Relaxed crystal structures

CaBeSbH (P3m1), relaxed in r2SCAN:
{"group": "P3m1", "cell": {"a": 4.119, "c": 4.714}, "sites": [["Ca", "1a", 0, 0, 0], ["Be", "1b", "1/3", "2/3", 0.382], ["Sb", "1c", "2/3", "1/3", 0.5245], ["H", "1b", "1/3", "2/3", 0.0745]]}

CaBePH (P3m1), relaxed in r2SCAN:
{"group": "P3m1", "cell": {"a": 3.767, "c": 4.408}, "sites": [["Ca", "1a", 0, 0, 0], ["Be", "1b", "1/3", "2/3", 0.44], ["P", "1c", "2/3", "1/3", 0.5407], ["H", "1b", "1/3", "2/3", 0.1066]]}

NH4CaCl3 (Pmc21), relaxed in r2SCAN:
{"group": "Pmc2_1", "cell": {"a": 5.451, "b": 7.391, "c": 7.371}, "sites": [["Ca", "2a", 0, 0.2504, 0], ["N", "2b", 0.5, 0.2745, 0.4932], ["H", "2b", 0.5, 0.2578, 0.3549], ["H", "2b", 0.5, 0.4111, 0.5185], ["H", "4c", 0.3444, 0.217, 0.5473], ["Cl", "2a", 0, 0.0764, 0.6729], ["Cl", "2a", 0, 0.4381, 0.3125], ["Cl", "2b", 0.5, 0.258, 0.021]]}

Ca2PH (R-3m), relaxed in r2SCAN:
{"group": "R-3m", "cell": {"a": 4.147, "c": 17.802}, "sites": [["Ca", "6c", 0, 0, 0.2522], ["P", "3a", 0, 0, 0], ["H", "3b", 0, 0, 0.5]]}

CaH2 (Pnma), relaxed in r2SCAN:
{"group": "Pnma", "cell": {"a": 5.888, "b": 3.555, "c": 6.76}, "sites": [["Ca", "4c", 0.2392, 0.25, 0.111], ["H", "4c", 0.3557, 0.25, 0.4278], ["H", "4c", 0.9738, 0.25, 0.6762]]}
